Relaxed structures: In0.9375Ga0.0625As/In0.6875Al0.3125As on In0.75Al0.25As(001)

Each layer is strained to the substrate's lattice, and an alloy is one quasirandom cell.

A superlattice of the two layers (Al6As48GaIn41), relaxed in r2SCAN:
96
Lattice="8.4584 0 0 0 8.4584 0 0 0 36.1897" pbc="T T T"
In 0.012 0.009 0.817
In 4.218 0.008 0.829
In 0.011 4.218 0.759
In 4.218 4.217 0.811
As 6.347 0.006 2.342
As 2.1 4.208 2.349
As 6.357 4.221 2.316
As 2.112 0.019 2.377
In 2.11 2.12 3.941
In 6.348 2.12 3.88
In 2.111 6.336 3.875
In 6.348 6.337 3.858
As 4.236 6.341 5.4
As 8.453 6.342 5.407
As 4.257 2.116 5.455
As 8.43 2.115 5.462
In 4.257 4.253 6.97
In 8.431 4.253 6.973
In 4.257 8.433 6.972
In 8.432 8.433 6.975
As 2.114 -0.001 8.472
As 2.115 4.23 8.463
As 6.345 4.329 8.561
As 6.346 8.357 8.57
In 2.111 2.12 9.999
In 6.348 2.119 9.999
In 2.112 6.338 9.998
Ga 6.347 6.337 9.998
As 4.33 6.335 11.424
As 8.358 6.327 11.44
As 0 2.132 11.539
As 4.23 2.122 11.522
In 4.253 4.257 13.027
In 4.254 8.431 12.999
In 8.435 8.431 13.006
In 8.433 4.257 13.068
As 2.119 8.43 14.508
As 6.322 4.236 14.626
As 2.134 4.256 14.571
As 6.342 8.453 14.563
In 2.137 2.086 16.057
In 6.321 2.087 16.124
In 2.137 6.372 16.118
In 6.32 6.372 16.139
As 0.02 2.098 17.595
As 0.007 6.362 17.629
As 4.208 2.001 17.679
As 4.221 6.458 17.713
Al 4.219 0.011 19.137
In 0.012 4.219 19.115
In 4.218 4.219 19.103
In 0.01 0.011 19.178
As 2.237 0.008 20.609
As 6.223 0.021 20.578
As 2.119 4.224 20.649
As 6.34 4.21 20.615
In 6.304 6.344 22.107
In 2.158 2.115 22.184
In 6.302 2.116 22.172
In 2.16 6.346 22.166
As 8.436 6.354 23.611
As 8.455 2.108 23.664
As 4.26 6.24 23.736
As 4.234 2.219 23.789
Al 4.25 4.252 25.187
In 8.43 4.252 25.18
In 4.255 8.439 25.175
In 8.428 8.438 25.174
As 2.222 4.335 26.588
As 6.229 4.232 26.684
As 2.113 8.357 26.656
As 6.341 0.001 26.754
In 2.154 2.126 28.034
Al 6.307 2.121 28.039
Al 2.15 6.338 28.029
Al 6.31 6.34 28.034
As 0 6.317 29.283
As 8.357 2.139 29.379
As 4.231 6.438 29.411
As 4.335 2.023 29.508
In 4.25 4.255 30.907
In 8.435 4.257 30.902
Al 4.25 8.435 30.889
In 8.438 8.431 30.851
As 6.251 8.428 32.33
As 2.207 8.453 32.278
As 2.112 4.231 32.403
As 6.345 4.25 32.458
In 2.133 2.079 33.885
In 6.326 2.077 33.905
In 2.134 6.376 33.896
In 6.326 6.375 33.962
As 0.007 2.086 35.417
As 0.02 6.371 35.447
As 4.222 2.103 35.456
As 4.209 6.35 35.488
